Relaxed structures from a DFT study of these cases:
- a 2-atom Al cluster on monolayer 1T-PtSe2
- a single Al adatom on monolayer 1T-PtSe2
- a 3-atom Al cluster on monolayer 1T-PtSe2
- a 4-atom Al cluster on monolayer 1T-PtSe2
- a 5-atom Al cluster on monolayer 1T-PtSe2
- a 6-atom Al cluster on monolayer 1T-PtSe2

They can include metastable forms and reference structures, such as a clean host or a free molecule. Learned potentials proposed many of the starting structures, and made any amorphous part.

A slab (Al5Pt16Se32, net moment 1 μB), relaxed in r2SCAN+rVV10:
53
Lattice="14.7368 0 0 7.3684 12.7624 0 0 0 21.2" pbc="T T F"
Se 7.656 1.96 1.776
Se 11.107 2.115 1.921
Se 9.225 5.307 1.94
Se 16.608 11.662 1.947
Se 20.288 11.682 1.938
Se 14.748 2.119 1.971
Se 12.921 5.323 1.999
Se 7.339 8.538 1.957
Se 11.063 8.524 1.982
Se 14.754 8.563 2.024
Se 18.405 8.615 1.968
Se 9.23 11.726 1.998
Se 12.904 11.725 2.018
Se 3.656 2.197 2.135
Se 5.452 5.22 2.072
Se 16.576 5.314 2.074
Pt 7.381 6.371 3.247
Pt 14.735 -0.001 3.304
Pt 5.657 3.085 3.271
Pt 9.288 3.161 3.258
Pt 12.887 3.165 3.304
Pt 11.053 6.385 3.292
Pt 14.709 6.408 3.348
Pt 9.205 9.579 3.292
Pt 12.89 9.596 3.336
Pt 16.592 9.624 3.348
Pt 20.259 9.619 3.304
Pt 14.799 12.744 3.306
Pt 18.447 12.753 3.254
Pt 3.658 0.014 3.359
Pt 16.497 3.195 3.406
Pt 18.391 6.389 3.359
Se 12.882 1.045 4.617
Se 9.273 1.056 4.599
Se 7.458 4.262 4.585
Se 11.062 4.26 4.63
Se 5.566 7.407 4.625
Se 9.204 7.446 4.59
Se 7.376 10.643 4.635
Se 11.03 10.621 4.65
Se 18.443 10.677 4.647
Se 1.792 1.049 4.71
Se 5.543 0.97 4.717
Se 14.632 4.292 4.721
Se 12.857 7.469 4.652
Se 16.53 7.464 4.717
Se 14.735 10.651 4.683
Se 3.234 4.31 5.142
Al 5.292 3.248 5.736
Al 5.06 5.975 6.654
Al 15.923 3.858 6.862
Al 17.111 6.189 6.887
Al 7.126 4.467 7.182

A slab (Al5Pt16Se32, net moment 1 μB), relaxed in r2SCAN+rVV10:
53
Lattice="14.7368 0 0 7.3684 12.7624 0 0 0 21.2" pbc="T T F"
Se 11.029 2.416 1.78
Se 14.7 2.239 1.905
Se 9.194 5.34 1.938
Se 12.896 5.341 1.874
Se 3.681 2.123 1.979
Se 7.381 2.108 2.015
Se 5.517 5.313 2.016
Se 16.558 5.329 1.974
Se 7.399 8.496 2.033
Se 14.743 8.515 1.969
Se 11.025 8.563 1.959
Se 9.187 11.658 2.012
Se 12.931 11.717 2
Se 18.471 8.495 2.066
Se 20.195 11.648 2.114
Se 16.634 11.686 2.08
Pt 11.054 0.17 3.225
Pt 12.872 3.29 3.242
Pt 11.05 6.404 3.238
Pt 14.727 0.015 3.264
Pt 5.525 3.172 3.325
Pt 9.214 3.244 3.3
Pt 16.56 3.197 3.285
Pt 3.682 6.347 3.344
Pt 7.391 6.36 3.332
Pt 14.708 6.38 3.278
Pt 12.894 9.578 3.297
Pt 11.05 12.756 3.3
Pt 5.556 9.502 3.428
Pt 9.232 9.55 3.369
Pt 16.57 9.534 3.358
Pt 14.746 12.74 3.357
Se 5.511 1.05 4.646
Se 1.817 1.063 4.58
Se 12.948 1.18 4.626
Se 3.666 4.214 4.645
Se 11.053 4.316 4.592
Se 14.724 4.276 4.612
Se 12.869 7.441 4.59
Se 9.178 1.144 4.719
Se 7.366 4.242 4.662
Se 9.223 7.42 4.668
Se 16.61 7.397 4.746
Se 11.079 10.643 4.655
Se 14.723 10.605 4.664
Se 5.573 7.308 4.838
Se 7.432 10.58 4.808
Se 18.379 10.192 4.919
Al 18.476 12.609 5.7
Al 6.473 9.033 6.477
Al 18.457 8.349 6.614
Al 19.155 10.932 7.528
Al 5.191 8.85 8.742

A slab (Al5Pt16Se32, net moment 1.5 μB), relaxed in r2SCAN+rVV10:
53
Lattice="14.7368 0 0 7.3684 12.7624 0 0 0 21.2" pbc="T T F"
Se 7.577 2.007 1.764
Se 14.645 2.025 1.924
Se 11.08 2.119 1.871
Se 18.465 8.624 1.935
Se 16.603 11.676 1.873
Se 20.306 11.685 1.922
Se 9.185 5.331 1.993
Se 12.899 5.318 1.982
Se 16.579 5.327 2.002
Se 11.039 8.516 1.999
Se 14.739 8.505 1.984
Se 12.873 11.711 1.99
Se 7.354 8.482 2.061
Se 9.224 11.721 2.057
Se 3.756 2.21 2.156
Se 5.487 5.218 2.169
Pt 9.252 3.16 3.239
Pt 14.786 12.74 3.236
Pt 18.438 12.753 3.201
Pt 12.845 3.148 3.264
Pt 16.523 3.194 3.292
Pt 11.046 6.378 3.31
Pt 14.711 6.397 3.328
Pt 18.391 6.431 3.313
Pt 12.895 9.579 3.31
Pt 16.592 9.633 3.268
Pt 20.268 9.619 3.335
Pt 22.07 12.737 3.338
Pt 3.719 0.008 3.382
Pt 5.657 3.114 3.438
Pt 7.379 6.345 3.391
Pt 9.211 9.571 3.354
Se 9.253 1.038 4.538
Se 12.839 1.046 4.602
Se 11.046 4.239 4.621
Se 14.657 4.247 4.619
Se 12.871 7.458 4.646
Se 16.538 7.519 4.632
Se 14.747 10.65 4.62
Se 18.411 10.693 4.602
Se 5.649 0.955 4.712
Se 1.886 1.103 4.707
Se 7.52 4.197 4.719
Se 5.522 7.388 4.729
Se 9.236 7.441 4.667
Se 7.369 10.636 4.693
Se 11.068 10.617 4.664
Se 3.163 4.551 5.178
Al 5.214 3.356 5.885
Al 2.913 2.298 6.803
Al 4.987 5.878 6.793
Al 15.874 4.262 6.862
Al 17.141 6.45 6.875

A slab (Al5Pt16Se32, net moment 1 μB), relaxed in r2SCAN+rVV10:
53
Lattice="14.7368 0 0 7.3684 12.7624 0 0 0 21.2" pbc="T T F"
Se 18.657 8.352 1.746
Se 7.394 8.469 1.849
Se 5.539 5.282 1.93
Se 20.315 11.65 1.905
Se 3.682 2.126 2.012
Se 11.007 2.12 2.034
Se 14.729 2.134 1.974
Se 9.249 5.257 1.964
Se 12.926 5.335 2.005
Se 16.566 5.343 2.001
Se 11.065 8.503 1.966
Se 9.207 11.673 1.959
Se 7.379 2.144 2.055
Se 14.749 8.573 2.097
Se 12.906 11.741 2.08
Se 16.495 11.67 2.141
Pt 7.39 6.366 3.228
Pt 5.604 9.513 3.204
Pt 16.73 9.489 3.242
Pt 3.654 0.024 3.34
Pt 5.519 3.224 3.334
Pt 12.89 3.191 3.311
Pt 16.564 3.204 3.314
Pt 3.742 6.363 3.273
Pt 11.059 6.374 3.302
Pt 9.19 9.541 3.254
Pt 7.365 12.749 3.275
Pt 18.427 12.746 3.293
Pt 9.204 3.214 3.385
Pt 14.722 6.402 3.356
Pt 12.844 9.579 3.374
Pt 7.323 0.04 3.458
Se 12.896 1.045 4.597
Se 1.798 1.074 4.635
Se 14.724 4.249 4.644
Se 5.583 7.427 4.563
Se 9.194 7.43 4.587
Se 7.379 10.612 4.587
Se 18.57 10.613 4.616
Se 3.669 4.269 4.653
Se 7.351 4.298 4.661
Se 11.075 4.272 4.668
Se 12.86 7.441 4.671
Se 16.644 7.373 4.705
Se 9.195 1.136 4.831
Se 5.441 1.167 4.846
Se 11.011 10.701 4.753
Se 14.307 10.803 4.95
Al 16.473 9.707 5.706
Al 7.394 1.08 6.535
Al 12.736 11.817 6.59
Al 15.321 11.111 7.532
Al 6.528 0.052 8.758

A slab (Al5Pt16Se32, net moment 0.5 μB), relaxed in r2SCAN+rVV10:
53
Lattice="14.7368 0 0 7.3684 12.7624 0 0 0 21.2" pbc="T T F"
Se 7.165 1.959 1.797
Se 3.676 2.138 1.82
Se 14.819 2.08 1.825
Se 11.097 8.771 1.8
Se 9.199 11.698 1.822
Se 5.522 5.343 1.951
Se 16.504 5.346 1.998
Se 7.344 8.499 1.952
Se 18.369 8.538 1.988
Se 12.982 11.647 1.956
Se 20.197 11.748 2
Se 14.7 8.525 2.07
Se 16.556 11.726 2.074
Se 11.03 2.206 2.186
Se 9.259 5.288 2.163
Se 12.816 5.297 2.183
Pt 11.059 12.758 3.15
Pt 1.887 3.151 3.219
Pt 5.476 3.169 3.212
Pt 9.204 9.626 3.213
Pt 7.424 12.742 3.217
Pt 13.05 3.102 3.345
Pt 7.33 6.403 3.325
Pt 18.39 6.391 3.284
Pt 20.238 9.592 3.284
Pt 11.035 0.025 3.418
Pt 9.081 3.175 3.394
Pt 14.707 6.385 3.412
Pt 11.001 6.5 3.39
Pt 12.875 9.618 3.359
Pt 16.557 9.585 3.371
Pt 14.689 12.756 3.356
Se 1.893 1.032 4.511
Se 5.443 1.071 4.559
Se 3.68 4.246 4.583
Se 5.472 7.476 4.607
Se 7.372 10.643 4.584
Se 11.003 10.704 4.563
Se 13.064 0.946 4.713
Se 14.924 4.163 4.717
Se 7.185 4.268 4.652
Se 16.588 7.447 4.669
Se 9.107 7.595 4.652
Se 14.726 10.643 4.741
Se 18.425 10.623 4.673
Se 9.156 1.053 4.809
Se 12.877 7.498 4.808
Se 11.74 3.865 5.255
Al 9.386 3.476 5.839
Al 10.898 6.098 5.839
Al 13.756 2.688 6.48
Al 11.748 3.83 7.853
Al 9.491 5.16 7.937

A slab (Al5Pt16Se32, net moment 1 μB), relaxed in r2SCAN+rVV10:
53
Lattice="14.7368 0 0 7.3684 12.7624 0 0 0 21.2" pbc="T T F"
Se 3.681 2.381 1.658
Se 8.986 5.19 1.727
Se 16.745 5.222 1.682
Se 5.513 5.339 1.842
Se 7.159 8.395 1.789
Se 7.369 2.061 1.907
Se 11.044 2.081 1.894
Se 14.728 2.119 1.857
Se 12.924 5.335 1.92
Se 14.856 8.438 1.942
Se 9.22 11.662 1.949
Se 12.894 11.809 1.907
Se 18.414 8.551 1.981
Se 16.561 11.667 2.018
Se 20.247 11.654 1.956
Se 11.156 8.58 2.089
Pt 5.513 3.21 3.143
Pt 16.576 3.204 3.142
Pt 14.735 0.013 3.226
Pt 3.667 0.104 3.182
Pt 9.195 3.164 3.198
Pt 12.897 3.173 3.196
Pt 7.321 6.326 3.184
Pt 11.043 6.326 3.187
Pt 3.679 6.359 3.177
Pt 7.354 0.042 3.318
Pt 14.794 6.324 3.253
Pt 5.523 9.549 3.307
Pt 9.187 9.558 3.274
Pt 18.423 12.75 3.285
Pt 16.623 9.53 3.355
Pt 12.99 9.61 3.433
Al 12.89 7.314 4.314
Al 10.99 10.766 4.266
Se 1.838 1.113 4.513
Se 5.467 1.134 4.531
Se 3.675 4.243 4.472
Se 7.358 4.215 4.532
Se 11.035 4.235 4.491
Se 14.747 4.208 4.539
Se 9.222 7.393 4.548
Se 9.238 1.093 4.617
Se 12.909 1.078 4.553
Se 5.545 7.402 4.626
Se 16.607 7.358 4.592
Se 7.369 10.62 4.615
Se 18.457 10.651 4.676
Se 14.87 10.704 4.796
Al 12.948 9.638 5.851
Al 7.649 8.53 6.306
Se 11.144 10.881 6.747
Se 12.658 7.482 6.804
Al 10.307 8.501 6.959

A slab (Al5Pt16Se32, net moment 1.3 μB), relaxed in PBEsol:
53
Lattice="14.8016 0 0 7.4008 12.8186 0 0 0 21.2933" pbc="T T F"
Se 7.593 2.025 1.833
Se 11.133 2.119 1.918
Se 16.685 11.731 1.917
Se 14.724 2.043 1.993
Se 12.953 5.335 2.032
Se 9.229 5.351 2.036
Se 16.639 5.353 2.035
Se 14.808 8.547 2.031
Se 11.087 8.554 2.042
Se 18.544 8.652 1.993
Se 20.393 11.736 1.982
Se 12.932 11.763 2.035
Se 7.389 8.522 2.105
Se 9.264 11.771 2.105
Se 3.767 2.217 2.187
Se 5.511 5.244 2.193
Pt 18.52 12.809 3.225
Pt 9.297 3.174 3.26
Pt 12.903 3.162 3.292
Pt 16.592 3.21 3.307
Pt 11.095 6.405 3.323
Pt 14.773 6.426 3.345
Pt 18.467 6.461 3.316
Pt 12.952 9.621 3.323
Pt 16.665 9.676 3.29
Pt 14.852 12.793 3.258
Pt 3.732 0.009 3.395
Pt 5.692 3.122 3.416
Pt 7.408 6.376 3.397
Pt 9.252 9.613 3.371
Pt 20.36 9.658 3.359
Pt 22.171 12.791 3.366
Se 9.295 1.042 4.533
Se 12.897 1.047 4.603
Se 11.092 4.259 4.61
Se 14.729 4.269 4.609
Se 9.273 7.47 4.647
Se 12.926 7.492 4.632
Se 16.614 7.545 4.615
Se 11.119 10.667 4.647
Se 14.81 10.696 4.609
Se 18.494 10.739 4.599
Se 5.666 0.964 4.69
Se 1.888 1.11 4.685
Se 7.546 4.223 4.692
Se 5.536 7.426 4.691
Se 7.405 10.678 4.686
Se 3.19 4.567 5.1
Al 5.246 3.376 5.864
Al 2.964 2.298 6.779
Al 15.988 4.271 6.839
Al 5.041 5.891 6.773
Al 17.25 6.454 6.844

A slab (Al5Pt16Se32, net moment 0.4 μB), relaxed in rev-vdW-DF2:
53
Lattice="14.8747 0 0 7.4374 12.8819 0 0 0 21.3984" pbc="T T F"
Se 7.638 2.032 1.807
Se 11.188 2.123 1.907
Se 16.771 11.792 1.905
Se 14.78 2.044 1.968
Se 9.275 5.375 2.024
Se 13.013 5.358 2.015
Se 16.723 5.375 2.013
Se 11.145 8.594 2.031
Se 14.881 8.594 2.014
Se 18.635 8.711 1.969
Se 12.999 11.823 2.022
Se 20.494 11.784 1.986
Se 7.426 8.563 2.088
Se 9.311 11.83 2.088
Se 3.794 2.226 2.17
Se 5.547 5.266 2.173
Pt 9.339 3.189 3.278
Pt 12.965 3.175 3.307
Pt 16.67 3.219 3.297
Pt 11.15 6.436 3.345
Pt 18.561 6.499 3.304
Pt 13.017 9.669 3.344
Pt 16.748 9.726 3.304
Pt 14.923 12.861 3.276
Pt 18.611 12.871 3.251
Pt 3.748 0.011 3.409
Pt 7.443 6.411 3.411
Pt 14.846 6.457 3.35
Pt 9.3 9.66 3.386
Pt 20.463 9.701 3.383
Pt 22.282 12.852 3.386
Pt 5.713 3.143 3.454
Se 9.34 1.048 4.582
Se 14.808 4.289 4.649
Se 5.687 0.969 4.739
Se 1.891 1.125 4.721
Se 12.964 1.055 4.657
Se 7.582 4.253 4.743
Se 11.15 4.278 4.661
Se 5.552 7.463 4.726
Se 9.318 7.509 4.698
Se 12.993 7.527 4.68
Se 16.7 7.578 4.652
Se 7.447 10.728 4.739
Se 11.172 10.721 4.697
Se 14.887 10.748 4.658
Se 18.584 10.786 4.654
Se 3.204 4.6 5.201
Al 5.25 3.415 5.923
Al 2.967 2.247 6.934
Al 16.052 4.291 6.926
Al 5.127 5.975 6.945
Al 17.336 6.505 6.931

A slab (Al5Pt16Se32, net moment 0.4 μB), relaxed in PBEsol:
53
Lattice="14.8016 0 0 7.4008 12.8186 0 0 0 21.2933" pbc="T T F"
Se 7.225 1.986 1.878
Se 3.701 2.139 1.863
Se 14.879 2.092 1.861
Se 11.144 8.774 1.879
Se 9.25 11.748 1.863
Se 5.548 5.365 1.999
Se 16.583 5.373 2.033
Se 7.379 8.536 2
Se 18.449 8.576 2.032
Se 13.036 11.701 2.011
Se 20.289 11.794 2.034
Se 14.759 8.565 2.122
Se 16.616 11.778 2.123
Se 11.076 2.209 2.215
Se 9.305 5.31 2.206
Se 12.876 5.326 2.213
Pt 1.893 3.167 3.222
Pt 5.501 3.186 3.239
Pt 9.242 9.666 3.24
Pt 7.454 12.8 3.222
Pt 11.106 12.815 3.171
Pt 13.113 3.112 3.348
Pt 7.366 6.429 3.342
Pt 18.472 6.419 3.296
Pt 20.328 9.634 3.297
Pt 11.083 0.022 3.424
Pt 9.12 3.179 3.401
Pt 14.774 6.414 3.422
Pt 11.058 6.535 3.399
Pt 16.627 9.628 3.388
Pt 12.931 9.656 3.395
Pt 14.756 12.815 3.394
Se 1.889 1.045 4.495
Se 5.461 1.079 4.56
Se 3.688 4.266 4.566
Se 7.226 4.287 4.64
Se 5.498 7.507 4.592
Se 9.152 7.621 4.64
Se 7.401 10.697 4.566
Se 11.047 10.755 4.561
Se 13.108 0.949 4.683
Se 14.984 4.197 4.684
Se 16.661 7.478 4.652
Se 14.792 10.688 4.735
Se 18.506 10.673 4.653
Se 9.202 1.054 4.784
Se 12.939 7.527 4.783
Se 11.766 3.892 5.202
Al 9.417 3.496 5.865
Al 10.936 6.125 5.867
Al 13.794 2.717 6.44
Al 11.784 3.875 7.791
Al 9.502 5.199 7.964

A slab (Al5Pt16Se32, net moment 0.5 μB), relaxed in rev-vdW-DF2:
53
Lattice="14.8747 0 0 7.4374 12.8819 0 0 0 21.3984" pbc="T T F"
Se 7.238 1.984 1.828
Se 3.707 2.154 1.84
Se 11.197 8.844 1.828
Se 9.284 11.814 1.841
Se 14.932 2.114 1.873
Se 5.569 5.391 1.966
Se 16.661 5.397 2.022
Se 7.412 8.584 1.966
Se 18.542 8.617 2.009
Se 13.094 11.762 1.973
Se 20.389 11.856 2.023
Se 14.835 8.601 2.095
Se 16.706 11.837 2.096
Se 11.147 2.234 2.244
Se 9.357 5.332 2.193
Se 12.937 5.332 2.242
Pt 1.901 3.185 3.246
Pt 5.524 3.201 3.234
Pt 9.287 9.718 3.236
Pt 7.488 12.863 3.246
Pt 11.159 12.88 3.174
Pt 7.399 6.463 3.336
Pt 18.565 6.452 3.307
Pt 20.428 9.681 3.307
Pt 11.139 0.018 3.448
Pt 13.172 3.131 3.437
Pt 9.173 3.204 3.432
Pt 14.851 6.446 3.446
Pt 11.109 6.556 3.431
Pt 12.995 9.709 3.385
Pt 16.711 9.675 3.392
Pt 14.824 12.876 3.383
Se 1.906 1.046 4.542
Se 5.49 1.084 4.587
Se 3.714 4.287 4.609
Se 5.53 7.542 4.629
Se 7.44 10.742 4.609
Se 11.103 10.806 4.588
Se 7.248 4.315 4.668
Se 16.75 7.522 4.697
Se 9.184 7.668 4.668
Se 18.595 10.717 4.698
Se 13.181 0.933 4.76
Se 9.241 1.048 4.832
Se 15.081 4.22 4.761
Se 13.01 7.576 4.83
Se 14.863 10.742 4.766
Se 11.861 3.889 5.398
Al 9.451 3.477 5.898
Al 11.013 6.182 5.899
Al 14.001 2.651 6.54
Al 12.007 3.794 7.997
Al 9.662 5.158 8.039

A slab (Al6Pt16Se32), relaxed in r2SCAN+rVV10:
54
Lattice="14.7368 0 0 7.3684 12.7624 0 0 0 21.2" pbc="T T F"
Se 8.823 5.077 1.747
Se 12.889 12.117 1.797
Se 7.328 8.497 1.948
Se 11.109 8.488 1.934
Se 3.688 2.108 1.971
Se 11.05 2.145 2.027
Se 14.742 2.14 2.039
Se 7.362 2.151 1.966
Se 5.507 5.314 1.953
Se 16.603 5.287 2.008
Se 18.395 8.504 2.035
Se 9.21 11.744 1.978
Se 16.553 11.696 2.036
Se 20.255 11.705 2.005
Se 12.998 5.358 2.064
Se 14.719 8.452 2.087
Pt 11.082 6.381 3.184
Pt 9.192 9.564 3.231
Pt 12.874 9.583 3.24
Pt 11.046 0.007 3.341
Pt 3.68 0.057 3.322
Pt 7.356 0.081 3.331
Pt 5.517 3.197 3.277
Pt 9.146 3.172 3.326
Pt 3.714 6.357 3.345
Pt 7.324 6.355 3.276
Pt 20.257 9.571 3.324
Pt 7.367 12.761 3.338
Pt 1.879 3.168 3.352
Pt 12.902 3.189 3.362
Pt 14.817 6.347 3.437
Pt 16.574 9.587 3.374
Se 9.259 7.405 4.472
Se 11.028 10.587 4.54
Se 7.325 4.258 4.634
Se 11.034 4.322 4.565
Se 7.375 10.618 4.629
Se 14.664 10.62 4.615
Se 1.836 1.048 4.693
Se 12.887 1.043 4.675
Se 5.518 1.115 4.655
Se 9.223 1.065 4.709
Se 3.717 4.234 4.655
Se 5.555 7.453 4.666
Se 16.643 7.48 4.739
Se 18.439 10.655 4.676
Se 14.71 4.21 4.752
Se 13.244 7.263 5.298
Al 11.438 9.032 6.497
Al 11.461 5.732 6.582
Al 14.009 9.434 6.72
Al 15.402 7.346 6.944
Al 13.955 5.192 6.979
Al 9.434 7.45 7.016

A slab (Al6Pt16Se32), relaxed in r2SCAN+rVV10:
54
Lattice="14.7368 0 0 7.3684 12.7624 0 0 0 21.2" pbc="T T F"
Se 20.515 11.558 1.739
Se 9.269 5.417 1.92
Se 7.418 8.484 1.869
Se 9.282 11.675 1.886
Se 3.663 2.121 1.983
Se 7.333 2.135 2.013
Se 14.691 2.138 2.007
Se 5.507 5.329 1.954
Se 16.55 5.319 2.001
Se 11.12 8.513 1.972
Se 18.389 8.522 1.986
Se 12.907 11.661 2.009
Se 10.994 2.042 2.139
Se 12.882 5.268 2.069
Se 14.758 8.53 2.075
Se 16.614 11.766 2.137
Pt 7.377 6.397 3.244
Pt 5.592 9.536 3.218
Pt 9.239 9.556 3.226
Pt 7.429 12.72 3.227
Pt 5.485 3.218 3.313
Pt 9.13 3.242 3.313
Pt 16.556 3.185 3.317
Pt 11.064 6.419 3.333
Pt 18.411 6.388 3.303
Pt 11.049 12.747 3.293
Pt 18.562 12.652 3.336
Pt 7.342 0.058 3.387
Pt 12.87 3.155 3.403
Pt 14.731 6.372 3.363
Pt 12.879 9.559 3.374
Pt 16.6 9.578 3.394
Se 7.417 10.598 4.528
Se 1.844 1.044 4.618
Se 3.656 4.271 4.633
Se 7.302 4.338 4.633
Se 5.545 7.438 4.599
Se 9.19 7.467 4.598
Se 11.014 10.631 4.632
Se 13.015 0.985 4.684
Se 5.447 1.113 4.684
Se 10.981 4.205 4.723
Se 14.739 4.244 4.678
Se 12.893 7.437 4.707
Se 16.59 7.424 4.674
Se 18.543 10.506 4.683
Se 14.775 10.689 4.742
Se 8.737 1.407 5.014
Al 10.718 0.061 5.746
Al 10.39 2.574 6.758
Al 15.602 11.824 6.872
Al 7.529 1.578 7.164
Al 9.916 0.325 8.28
Al 9.032 2.729 8.899

A slab (Al6Pt16Se32), relaxed in r2SCAN+rVV10:
54
Lattice="14.7368 0 0 7.3684 12.7624 0 0 0 21.2" pbc="T T F"
Se 5.526 5.831 1.78
Se 8.767 11.443 1.78
Se 17.024 11.442 1.78
Se 3.717 2.109 1.946
Se 7.336 2.108 1.948
Se 12.896 11.736 1.947
Se 11.063 2.108 2.022
Se 14.727 2.108 2.021
Se 9.2 5.336 2.022
Se 12.894 5.317 2.014
Se 16.59 5.336 2.022
Se 7.355 8.516 1.985
Se 11.031 8.509 2.021
Se 14.758 8.509 2.022
Se 18.435 8.515 1.986
Se 20.263 11.684 1.985
Pt 3.742 0.033 3.228
Pt 7.309 0.035 3.232
Pt 5.527 3.122 3.232
Pt 1.849 3.187 3.307
Pt 9.204 3.187 3.308
Pt 12.895 3.188 3.348
Pt 11.05 6.383 3.348
Pt 14.739 6.382 3.348
Pt 7.364 6.454 3.346
Pt 18.425 6.454 3.348
Pt 9.146 9.54 3.346
Pt 16.644 9.539 3.347
Pt 5.526 9.572 3.306
Pt 12.895 9.58 3.307
Pt 18.482 12.723 3.346
Pt 22.045 12.723 3.346
Se 1.922 1.032 4.547
Se 9.131 1.033 4.549
Se 3.751 4.201 4.548
Se 7.302 4.201 4.549
Se 11.065 10.72 4.547
Se 14.724 10.72 4.548
Se 12.895 1.092 4.73
Se 11.051 4.253 4.666
Se 14.739 4.253 4.666
Se 9.235 7.43 4.73
Se 12.894 7.447 4.666
Se 16.553 7.43 4.731
Se 5.527 7.492 4.676
Se 7.328 10.612 4.675
Se 18.462 10.612 4.675
Se 5.52 1.062 5.802
Al 2.98 1.069 6.828
Al 8.069 1.069 6.827
Al 4.244 3.264 6.827
Al 6.8 3.261 6.825
Al 11.623 11.615 6.83
Al 14.156 11.62 6.823

A slab (Al6Pt16Se32), relaxed in r2SCAN+rVV10:
54
Lattice="14.7368 0 0 7.3684 12.7624 0 0 0 21.2" pbc="T T F"
Se 7.663 1.974 1.791
Se 18.425 8.898 1.767
Se 11.062 2.143 1.938
Se 16.593 11.713 1.918
Se 20.278 11.69 1.947
Se 14.728 2.098 1.995
Se 9.238 5.3 1.969
Se 12.914 5.316 2.008
Se 16.587 5.269 2.039
Se 7.353 8.541 1.957
Se 11.054 8.511 1.983
Se 14.753 8.517 1.99
Se 9.219 11.729 2.04
Se 12.879 11.725 2.018
Se 5.49 5.152 2.07
Se 3.677 2.185 2.202
Pt 11.063 0.009 3.244
Pt 3.706 6.388 3.202
Pt 9.261 3.172 3.304
Pt 12.865 3.167 3.317
Pt 7.387 6.356 3.253
Pt 11.06 6.382 3.312
Pt 14.739 6.406 3.335
Pt 9.204 9.568 3.311
Pt 12.897 9.578 3.316
Pt 20.261 9.63 3.29
Pt 16.59 9.659 3.278
Pt 14.795 12.743 3.291
Pt 22.072 12.747 3.338
Pt 16.489 3.182 3.42
Pt 11.051 12.746 3.406
Pt 5.592 3.099 3.451
Se 5.534 7.405 4.523
Se 9.25 1.046 4.608
Se 12.857 1.048 4.633
Se 7.415 4.255 4.625
Se 9.206 7.439 4.61
Se 16.646 7.471 4.55
Se 18.423 10.687 4.613
Se 5.585 0.914 4.744
Se 11.054 4.265 4.664
Se 14.644 4.302 4.708
Se 12.885 7.467 4.651
Se 7.369 10.618 4.667
Se 11.049 10.581 4.669
Se 14.735 10.63 4.665
Se 1.85 1.038 4.769
Se 3.184 4.299 5.23
Al 5.133 2.998 6.05
Al 5.094 5.938 6.578
Al 17.199 6.334 6.742
Al 15.884 4.171 6.94
Al 2.763 2.087 6.957
Al 7.116 4.388 7.2

A slab (Al6Pt16Se32, net moment 0.5 μB), relaxed in r2SCAN+rVV10:
54
Lattice="14.7368 0 0 7.3684 12.7624 0 0 0 21.2" pbc="T T F"
Se 18.661 8.315 1.701
Se 7.481 8.431 1.742
Se 20.551 11.582 1.697
Se 5.527 5.27 1.915
Se 9.266 5.251 1.883
Se 11.141 8.492 1.876
Se 9.191 11.69 1.864
Se 14.711 2.134 2.024
Se 12.944 5.292 1.991
Se 16.558 5.342 2.029
Se 3.676 2.143 2.071
Se 10.976 2.079 2.104
Se 14.739 8.603 2.108
Se 12.927 11.771 2.142
Se 7.326 2.078 2.152
Se 16.502 11.742 2.256
Pt 5.677 9.483 3.07
Pt 9.237 9.543 3.143
Pt 7.406 6.363 3.158
Pt 11.075 6.37 3.239
Pt 3.746 6.361 3.274
Pt 16.724 9.513 3.253
Pt 7.415 12.716 3.265
Pt 18.542 12.667 3.254
Pt 3.631 0.015 3.35
Pt 5.488 3.225 3.392
Pt 12.858 3.195 3.353
Pt 16.546 3.211 3.358
Pt 9.165 3.252 3.379
Pt 14.713 6.416 3.357
Pt 12.813 9.591 3.373
Pt 7.259 0.066 3.617
Se 5.623 7.439 4.507
Se 9.213 7.446 4.493
Se 18.685 10.483 4.519
Se 7.422 10.552 4.5
Se 10.916 10.642 4.635
Se 12.957 1.037 4.695
Se 1.802 1.06 4.661
Se 3.651 4.294 4.684
Se 11.035 4.314 4.652
Se 14.7 4.276 4.668
Se 7.314 4.359 4.674
Se 12.832 7.44 4.652
Se 16.631 7.412 4.696
Se 8.915 1.417 5.033
Se 14.254 10.739 5.041
Se 5.365 1.188 5.132
Al 10.827 0.013 5.725
Al 16.427 9.784 5.706
Al 7.25 1.66 6.795
Al 13.302 12.068 6.859
Al 16.293 11.871 7.317
Al 7.19 0.193 8.887

A slab (Al6Pt16Se32), relaxed in r2SCAN+rVV10:
54
Lattice="14.7368 0 0 7.3684 12.7624 0 0 0 21.2" pbc="T T F"
Se 16.615 5.445 1.746
Se 14.762 8.523 1.684
Se 13.023 11.667 1.746
Se 18.473 8.49 1.758
Se 16.589 11.753 1.758
Se 7.402 2.138 1.897
Se 11.079 2.111 1.932
Se 5.553 5.341 1.897
Se 9.224 5.326 1.889
Se 12.923 5.262 1.9
Se 7.368 8.539 1.932
Se 11.019 8.561 1.9
Se 20.292 11.715 1.945
Se 3.645 2.104 2.13
Se 14.822 2.043 2.256
Se 9.18 11.815 2.256
Pt 16.611 9.59 3.042
Pt 14.771 6.456 3.11
Pt 12.977 9.564 3.11
Pt 9.235 3.203 3.229
Pt 7.391 6.396 3.229
Pt 11.077 6.395 3.191
Pt 18.44 6.45 3.168
Pt 20.225 9.553 3.203
Pt 14.806 12.744 3.168
Pt 18.386 12.739 3.203
Pt 5.575 3.219 3.273
Pt 12.897 3.215 3.339
Pt 9.233 9.562 3.339
Pt 16.622 3.321 3.385
Pt 11.187 12.734 3.385
Pt 22.083 12.75 3.671
Se 16.588 7.526 4.425
Se 14.812 10.602 4.424
Se 9.222 1.061 4.548
Al 2.007 1.159 4.54
Se 5.53 7.456 4.548
Se 12.944 7.473 4.475
Se 18.372 10.607 4.482
Se 7.42 4.284 4.56
Se 11.037 4.307 4.558
Se 9.248 7.405 4.558
Se 5.733 1.062 4.66
Se 3.787 4.434 4.66
Se 14.72 4.492 4.664
Se 11.25 10.502 4.664
Se 12.737 1.144 4.807
Se 7.36 10.459 4.807
Al 16.557 3.517 6.014
Al 11.324 12.58 6.014
Al 14.672 1.663 6.204
Al 8.777 11.875 6.205
Al 2.594 1.498 7.379
Se 0.493 0.285 8.119
